Relaxed structures: Fm-3m MgS(100) on I-42d CuGaS2(101)

7 cells of MgS(100) on 3 of CuGaS2(101), with [001] along [010]; the film is strained by +2.4% and −2.9% in the plane and +0.5% along its normal. The learned potential PET-MAD placed the film on the substrate, for up to three pairs of terminations. DFT then relaxed up to 6 Å on each side of the interface, with the rest of the substrate held and the rest of the film rigid, and the same atoms of each slab alone.

The interface (30 Cu, 30 Ga, 49 Mg and 109 S atoms), relaxed in r2SCAN+rVV10:
218
Lattice="5.3055 0 0 -2.6528 17.5959 0 0 0 56" pbc="T T F"
S 3.98 5.031 7.557
S 1.327 10.896 7.557
S -1.326 16.762 7.557
S 1.266 2.735 8.544
S 3.919 8.601 8.544
S 1.266 14.466 8.544
Ga 2.272 0.771 8.683
Ga -0.381 6.636 8.683
Ga 2.272 12.501 8.683
Ga 2.645 4.394 9.237
Ga -0.008 10.259 9.237
Ga 2.645 16.124 9.237
S 4.054 0.371 9.966
S 1.401 6.236 9.966
S -1.252 12.102 9.966
Cu 0.099 2.175 10.425
Cu 2.752 8.04 10.425
Cu 0.099 13.906 10.425
S 3.967 3.873 11.067
S 1.314 9.738 11.067
S -1.339 15.604 11.067
Cu -0.033 5.646 11.648
Cu 2.62 11.511 11.648
Cu -0.033 17.377 11.648
S 1.327 1.569 12.26
S 3.98 7.435 12.26
S 1.327 13.3 12.26
Ga 2.653 3.332 12.849
Ga 0 9.197 12.849
Ga 2.653 15.063 12.849
S 1.324 5.098 13.441
S -1.329 10.964 13.441
S 1.324 16.829 13.441
Ga 0 0.999 14.032
Ga 2.653 6.865 14.032
Ga 0 12.73 14.032
S 3.979 2.767 14.626
S 1.326 8.632 14.626
S -1.326 14.497 14.626
Cu 0 4.532 15.215
Cu 2.653 10.397 15.215
Cu 0 16.262 15.215
S 1.329 0.433 15.806
S 3.982 6.298 15.806
S 1.329 12.164 15.806
Cu 2.653 2.199 16.398
Cu 0 8.065 16.398
Cu 2.653 13.93 16.398
S 1.326 3.964 16.987
S -1.326 9.83 16.987
S 1.326 15.695 16.987
Ga 2.653 5.732 17.581
Ga 0 11.597 17.581
Ga 2.653 17.462 17.581
S 3.977 1.633 18.172
S 1.324 7.498 18.172
S -1.329 13.363 18.172
Ga 0 3.399 18.764
Ga 2.653 9.264 18.764
Ga 0 15.13 18.764
S 3.979 5.166 19.358
S 1.326 11.032 19.358
S -1.326 16.897 19.358
Cu 2.653 1.066 19.947
Cu 0 6.931 19.947
Cu 2.653 12.797 19.947
S 1.329 2.832 20.538
S 3.982 8.698 20.538
S 1.329 14.563 20.538
Cu 2.653 4.599 21.13
Cu 0 10.464 21.13
Cu 2.653 16.329 21.13
S 3.979 0.499 21.719
S 1.326 6.364 21.719
S -1.326 12.229 21.719
Ga 0 2.266 22.313
Ga 2.653 8.131 22.313
Ga 0 13.997 22.313
S 3.977 4.032 22.904
S 1.324 9.898 22.904
S -1.329 15.763 22.904
Ga 0 5.798 23.496
Ga 2.653 11.664 23.496
Ga 0 17.529 23.496
S 1.326 1.701 24.09
S 3.979 7.566 24.09
S 1.326 13.431 24.09
Cu 2.653 3.466 24.679
Cu 0 9.331 24.679
Cu 2.653 15.196 24.679
S 1.357 16.974 25.241
S 1.301 5.212 25.326
S -1.305 11.096 25.261
Cu -0.018 1.157 25.856
Cu 2.671 6.96 25.88
Cu 0.032 12.845 25.877
S 1.34 8.754 26.412
S -1.285 14.636 26.376
S 3.973 2.921 26.475
Ga 2.659 10.511 27.018
Ga 0.049 16.357 27.001
Ga -0.014 4.654 27.142
S 1.396 0.572 27.539
S 1.432 12.325 27.601
S 3.969 6.442 27.694
Ga 0.038 8.253 28.215
Ga 2.822 14.055 28.226
Ga 2.671 2.342 28.256
S -1.313 10.013 28.82
S 1.405 15.804 28.759
Cu 5.089 0.189 28.939
S 1.283 4.027 29.01
Cu -0.224 11.958 28.98
Cu 2.3 6.074 29.125
S 3.712 1.528 30.041
S -1.299 13.562 30.032
S 1.086 7.694 30.083
Cu 0.403 2.446 30.386
Cu 2.857 8.969 30.403
Cu 0.066 15.254 30.515
S 0.711 1.355 32.511
S 0.612 16.312 32.471
Mg 3.299 1.369 32.557
Mg 0.676 8.787 32.647
S 3.374 8.862 32.627
S 0.662 11.339 32.653
S 3.329 3.88 32.766
Mg 3.316 11.427 32.819
Mg -2.014 16.357 32.796
Mg 0.69 3.872 32.911
S 0.672 6.306 32.921
Mg 3.328 6.334 32.934
Mg 0.615 13.804 32.925
S -2.069 13.894 33.019
Mg 0.662 1.327 35.34
S 3.314 1.273 35.265
Mg 3.316 3.813 35.319
Mg 0.655 11.341 35.292
Mg 0.625 16.385 35.349
S -2.022 16.45 35.344
S 0.661 3.79 35.431
Mg 0.662 6.346 35.402
S 3.315 6.352 35.445
S 0.661 8.86 35.356
Mg 3.31 8.854 35.381
S 3.306 11.334 35.391
Mg -2.028 13.875 35.448
S 0.622 13.887 35.446
S 0.65 1.308 37.988
Mg 3.303 1.308 37.988
Mg 0.65 3.822 37.988
S 3.303 3.822 37.988
S 0.65 6.336 37.988
Mg 3.303 6.336 37.988
Mg 0.65 8.85 37.988
S 3.303 8.85 37.988
S 0.65 11.363 37.988
Mg 3.303 11.363 37.988
S -2.002 13.877 37.988
Mg 0.65 13.877 37.988
Mg -2.002 16.391 37.988
S 0.65 16.391 37.988
Mg 0.65 1.308 40.59
S 3.303 1.308 40.59
S 0.65 3.822 40.59
Mg 3.303 3.822 40.59
Mg 0.65 6.336 40.59
S 3.303 6.336 40.59
S 0.65 8.85 40.59
Mg 3.303 8.85 40.59
Mg 0.65 11.363 40.59
S 3.303 11.363 40.59
Mg -2.002 13.877 40.59
S 0.65 13.877 40.59
S -2.002 16.391 40.59
Mg 0.65 16.391 40.59
S 0.65 1.308 43.192
Mg 3.303 1.308 43.192
Mg 0.65 3.822 43.192
S 3.303 3.822 43.192
S 0.65 6.336 43.192
Mg 3.303 6.336 43.192
Mg 0.65 8.85 43.192
S 3.303 8.85 43.192
S 0.65 11.363 43.192
Mg 3.303 11.363 43.192
S -2.002 13.877 43.192
Mg 0.65 13.877 43.192
Mg -2.002 16.391 43.192
S 0.65 16.391 43.192
Mg 0.654 1.307 45.843
S 3.303 1.306 45.762
S 0.65 3.82 45.762
Mg 3.307 3.821 45.843
Mg 0.654 6.334 45.843
S 3.303 6.334 45.762
S 0.65 8.848 45.762
Mg 3.307 8.848 45.843
Mg 0.654 11.362 45.843
S 3.303 11.361 45.762
Mg -1.998 13.876 45.843
S 0.65 13.875 45.762
S -2.003 16.389 45.762
Mg 0.654 16.389 45.843
Mg 3.304 1.307 48.273
Mg 0.651 3.82 48.273
Mg 3.304 6.334 48.273
Mg 0.651 8.848 48.273
Mg 3.304 11.362 48.273
Mg 0.651 13.875 48.273
Mg -2.002 16.389 48.273
S 0.651 1.306 48.461
S 3.304 3.82 48.461
S 0.651 6.333 48.461
S 3.304 8.847 48.461
S 0.651 11.361 48.461
S -2.001 13.874 48.461
S 0.651 16.388 48.461

The strained slab of Fm-3m MgS(100) alone (49 Mg and 49 S atoms), relaxed in r2SCAN+rVV10:
98
Lattice="5.3055 0 0 -2.6528 17.5959 0 0 0 28.8" pbc="T T F"
S 0.652 1.305 6.515
S 3.305 3.819 6.515
S 0.652 6.333 6.515
S 3.305 8.846 6.515
S 0.652 11.36 6.515
S -2 13.874 6.515
S 0.652 16.388 6.515
Mg 3.304 1.306 6.707
Mg 0.651 3.819 6.707
Mg 3.304 6.333 6.707
Mg 0.651 8.847 6.707
Mg 3.304 11.36 6.707
Mg 0.652 13.874 6.707
Mg -2.001 16.388 6.707
Mg 0.652 1.307 9.148
Mg 3.305 3.821 9.148
Mg 0.652 6.334 9.148
Mg 3.305 8.848 9.148
Mg 0.652 11.362 9.148
Mg -2.001 13.875 9.148
Mg 0.652 16.389 9.148
S 3.305 1.307 9.214
S 0.652 3.821 9.214
S 3.305 6.334 9.214
S 0.652 8.848 9.214
S 3.305 11.362 9.214
S 0.652 13.876 9.214
S -2.001 16.389 9.214
S 0.652 1.31 11.798
Mg 3.304 1.31 11.798
Mg 0.652 3.824 11.798
S 3.304 3.824 11.798
S 0.652 6.337 11.798
Mg 3.304 6.337 11.798
Mg 0.652 8.851 11.798
S 3.304 8.851 11.798
S 0.652 11.365 11.798
Mg 3.304 11.365 11.798
S -2.001 13.878 11.798
Mg 0.652 13.878 11.798
Mg -2.001 16.392 11.798
S 0.652 16.392 11.798
Mg 0.652 1.31 14.4
S 3.304 1.31 14.4
S 0.652 3.824 14.4
Mg 3.304 3.824 14.4
Mg 0.652 6.337 14.4
S 3.304 6.337 14.4
S 0.652 8.851 14.4
Mg 3.304 8.851 14.4
Mg 0.652 11.365 14.4
S 3.304 11.365 14.4
Mg -2.001 13.878 14.4
S 0.652 13.878 14.4
S -2.001 16.392 14.4
Mg 0.652 16.392 14.4
S 0.652 1.31 17.002
Mg 3.304 1.31 17.002
Mg 0.652 3.824 17.002
S 3.304 3.824 17.002
S 0.652 6.337 17.002
Mg 3.304 6.337 17.002
Mg 0.652 8.851 17.002
S 3.304 8.851 17.002
S 0.652 11.365 17.002
Mg 3.304 11.365 17.002
S -2.001 13.878 17.002
Mg 0.652 13.878 17.002
Mg -2.001 16.392 17.002
S 0.652 16.392 17.002
S 3.304 1.308 19.572
S 0.651 3.822 19.572
S 3.304 6.335 19.572
S 0.651 8.849 19.572
S 3.304 11.363 19.572
S 0.651 13.876 19.572
S -2.001 16.39 19.572
Mg 0.656 1.308 19.653
Mg 3.308 3.822 19.653
Mg 0.656 6.336 19.653
Mg 3.308 8.85 19.653
Mg 0.656 11.363 19.653
Mg -1.997 13.877 19.653
Mg 0.656 16.391 19.653
Mg 3.305 1.308 22.083
Mg 0.652 3.822 22.083
Mg 3.305 6.335 22.083
Mg 0.652 8.849 22.083
Mg 3.305 11.363 22.083
Mg 0.652 13.877 22.083
Mg -2.001 16.39 22.083
S 0.653 1.307 22.27
S 3.305 3.821 22.27
S 0.653 6.335 22.27
S 3.305 8.848 22.27
S 0.653 11.362 22.27
S -2 13.876 22.27
S 0.653 16.389 22.27

The interface (30 Cu, 30 Ga, 49 Mg and 109 S atoms), relaxed in r2SCAN+rVV10:
218
Lattice="5.3055 0 0 -2.6528 17.5959 0 0 0 56" pbc="T T F"
S 3.659 1.563 7.466
S 1.006 7.428 7.466
S -1.647 13.293 7.466
Cu 5.232 0.267 8.02
Cu 2.58 6.132 8.02
Cu -0.073 11.998 8.02
Cu -0.305 2.854 8.673
Cu 2.348 8.719 8.673
Cu -0.305 14.585 8.673
S 4.074 4.95 8.973
S 1.422 10.816 8.973
S -1.231 16.681 8.973
Ga 2.738 0.956 9.424
Ga 0.085 6.821 9.424
Ga 2.738 12.686 9.424
S 1.361 2.685 10.129
S 4.013 8.55 10.129
S 1.361 14.416 10.129
Ga 2.645 4.486 10.718
Ga -0.008 10.351 10.718
Ga 2.645 16.216 10.718
S 3.971 0.38 11.303
S 1.318 6.245 11.303
S -1.335 12.111 11.303
Cu 0.001 2.138 11.88
Cu 2.654 8.004 11.88
Cu 0.001 13.869 11.88
S 3.982 3.899 12.48
S 1.329 9.764 12.48
S -1.324 15.629 12.48
Cu 0 5.665 13.071
Cu 2.653 11.53 13.071
Cu 0 17.395 13.071
S 1.326 1.565 13.66
S 3.979 7.43 13.66
S 1.326 13.295 13.66
Ga 2.653 3.332 14.254
Ga 0 9.197 14.254
Ga 2.653 15.063 14.254
S 1.324 5.098 14.846
S -1.329 10.964 14.846
S 1.324 16.829 14.846
Ga 0 0.999 15.437
Ga 2.653 6.865 15.437
Ga 0 12.73 15.437
S 3.979 2.767 16.031
S 1.326 8.632 16.031
S -1.326 14.497 16.031
Cu 0 4.532 16.62
Cu 2.653 10.397 16.62
Cu 0 16.262 16.62
S 1.329 0.433 17.212
S 3.982 6.298 17.212
S 1.329 12.164 17.212
Cu 2.653 2.199 17.803
Cu 0 8.065 17.803
Cu 2.653 13.93 17.803
S 1.326 3.964 18.392
S -1.326 9.83 18.392
S 1.326 15.695 18.392
Ga 2.653 5.732 18.986
Ga 0 11.597 18.986
Ga 2.653 17.462 18.986
S 3.977 1.633 19.577
S 1.324 7.498 19.577
S -1.329 13.363 19.577
Ga 0 3.399 20.169
Ga 2.653 9.264 20.169
Ga 0 15.13 20.169
S 3.979 5.166 20.763
S 1.326 11.032 20.763
S -1.326 16.897 20.763
Cu 2.653 1.066 21.352
Cu 0 6.931 21.352
Cu 2.653 12.797 21.352
S 1.329 2.832 21.943
S 3.982 8.698 21.943
S 1.329 14.563 21.943
Cu 2.653 4.599 22.535
Cu 0 10.464 22.535
Cu 2.653 16.329 22.535
S 3.979 0.499 23.124
S 1.326 6.364 23.124
S -1.326 12.229 23.124
Ga 0 2.266 23.718
Ga 2.653 8.131 23.718
Ga 0 13.997 23.718
S 3.977 4.032 24.309
S 1.324 9.898 24.309
S -1.329 15.763 24.309
Ga 0.013 5.79 24.905
Ga 2.652 11.677 24.886
Ga 0.015 17.517 24.891
S 1.348 1.701 25.481
S 3.976 7.542 25.511
S 1.336 13.431 25.488
Cu 2.651 3.48 26.113
Cu -0.007 9.327 26.106
Cu 2.69 15.173 26.114
S -1.335 11.11 26.645
S 1.377 16.974 26.618
S 1.311 5.25 26.722
Cu 0.123 1.065 27.324
Cu 0.073 12.823 27.286
Cu 2.737 6.953 27.364
S 4.083 2.878 27.79
S 1.402 8.768 27.82
S -1.267 14.569 27.847
Ga 2.579 10.704 28.428
Ga 0.101 16.317 28.394
Ga -0.033 4.732 28.529
Ga 2.309 2.378 29.04
S 1.354 0.412 29.128
Ga -0.379 8.396 29.098
S 1.295 12.362 29.149
S 3.92 6.423 29.266
Ga 2.703 14.085 29.658
S -1.253 10.177 30.037
S 1.389 4.051 30.14
S 1.458 15.879 30.078
S -1.818 13.652 31.912
Mg 3.547 10.947 32.641
Mg 0.886 13.602 32.718
S 0.86 0.979 32.828
Mg 0.866 3.525 32.785
S 3.545 3.481 32.791
S 0.868 6.075 32.835
S 0.899 11.073 32.771
S 3.531 8.48 32.932
Mg -1.834 16.111 32.904
Mg 3.521 0.976 33.027
Mg 3.522 5.992 32.962
Mg 0.891 8.543 33.057
S 0.807 16.064 33.081
S 3.533 11.12 35.347
Mg 0.867 1.004 35.409
Mg 3.531 3.512 35.412
Mg 0.872 6.013 35.422
Mg 0.882 11.06 35.358
S 0.865 13.542 35.393
S 3.519 1.003 35.536
S 0.877 3.509 35.453
S 3.525 6.016 35.51
Mg 3.53 8.545 35.454
S 0.876 8.562 35.542
S -1.808 16.013 35.474
Mg 0.848 16.073 35.521
Mg -1.788 13.552 35.628
S 0.869 0.995 38.083
Mg 3.521 0.995 38.083
Mg 0.869 3.508 38.083
S 3.521 3.508 38.083
S 0.869 6.022 38.083
Mg 3.521 6.022 38.083
Mg 0.869 8.536 38.083
S 3.521 8.536 38.083
S 0.869 11.049 38.083
Mg 3.521 11.049 38.083
S -1.784 13.563 38.083
Mg 0.869 13.563 38.083
Mg -1.784 16.077 38.083
S 0.869 16.077 38.083
Mg 0.869 0.995 40.685
S 3.521 0.995 40.685
S 0.869 3.508 40.685
Mg 3.521 3.508 40.685
Mg 0.869 6.022 40.685
S 3.521 6.022 40.685
S 0.869 8.536 40.685
Mg 3.521 8.536 40.685
Mg 0.869 11.049 40.685
S 3.521 11.049 40.685
Mg -1.784 13.563 40.685
S 0.869 13.563 40.685
S -1.784 16.077 40.685
Mg 0.869 16.077 40.685
S 0.869 0.995 43.287
Mg 3.521 0.995 43.287
Mg 0.869 3.508 43.287
S 3.521 3.508 43.287
S 0.869 6.022 43.287
Mg 3.521 6.022 43.287
Mg 0.869 8.536 43.287
S 3.521 8.536 43.287
S 0.869 11.049 43.287
Mg 3.521 11.049 43.287
S -1.784 13.563 43.287
Mg 0.869 13.563 43.287
Mg -1.784 16.077 43.287
S 0.869 16.077 43.287
Mg 0.873 0.993 45.938
S 3.521 0.993 45.856
S 0.868 3.506 45.856
Mg 3.525 3.507 45.938
Mg 0.873 6.021 45.938
S 3.521 6.02 45.856
S 0.868 8.534 45.856
Mg 3.525 8.534 45.938
Mg 0.873 11.048 45.938
S 3.521 11.047 45.856
Mg -1.78 13.562 45.938
S 0.868 13.561 45.856
S -1.784 16.075 45.856
Mg 0.873 16.076 45.938
Mg 3.522 0.993 48.367
Mg 0.869 3.507 48.367
Mg 3.522 6.02 48.367
Mg 0.869 8.534 48.367
Mg 3.522 11.048 48.367
Mg 0.869 13.561 48.367
Mg -1.784 16.075 48.367
S 0.87 0.992 48.555
S 3.522 3.506 48.555
S 0.87 6.019 48.555
S 3.522 8.533 48.555
S 0.87 11.047 48.555
S -1.783 13.561 48.555
S 0.87 16.074 48.555
